Relaxed structures from a DFT study of the aqueous oxidation of the Ge-Sn bond of GeF3-SnH3 (a cluster model of GeSn) by HO2⁻; 3 further explicit waters

They can include metastable forms and fragments. Learned potentials proposed many of the starting structures.

The reactants' complex (3 F, 1 Ge, 10 H, 5 O and 1 Sn atoms, charge -1, singlet), relaxed in B3LYP-D4 in a continuum of water:
20
pbc="F F F"
F 0.188 -1.145 -0.978
Ge -1.466 -0.664 -0.5
F -1.6 -1.667 0.972
F -1.076 0.888 0.294
Sn -3.435 -0.74 -2.322
O 0.17 -1.23 3.21
O 1.468 -1.356 2.516
O 2.501 0.418 -1.498
O 2.469 1.032 2.654
O 1.446 2.295 0.274
H -4.785 -0.356 -1.37
H -3.334 -2.342 -2.866
H -2.924 0.454 -3.413
H -0.471 -1.348 2.487
H 2.486 0.696 -2.427
H 1.747 -0.195 -1.412
H 2.065 0.094 2.591
H 2.14 1.499 1.86
H 1.877 1.707 -0.388
H 0.535 1.958 0.316

The products' complex (3 F, 1 Ge, 10 H, 5 O and 1 Sn atoms, charge -1, singlet), relaxed in B3LYP-D4 in a continuum of water:
20
pbc="F F F"
F -0.116 -1.523 -1.513
Ge -1.262 -0.177 -0.973
F -2.56 1.076 -0.515
F -2.035 -0.288 -2.579
Sn -0.241 2.969 -0.361
O 0.056 0.977 -0.755
O 1.894 0.026 1.094
O -1.838 -1.273 0.338
O 2.603 -1.709 -1.009
O 0.129 -1.848 2.215
H 1.383 3.493 -0.394
H -1.189 3.577 -1.638
H -0.955 3.056 1.183
H 2.551 -1.121 -0.223
H -2.561 -0.843 0.826
H 1.34 -0.63 1.575
H 1.674 -1.719 -1.311
H 0.446 -2.749 2.048
H -0.586 -1.706 1.551
H 1.266 0.413 0.44
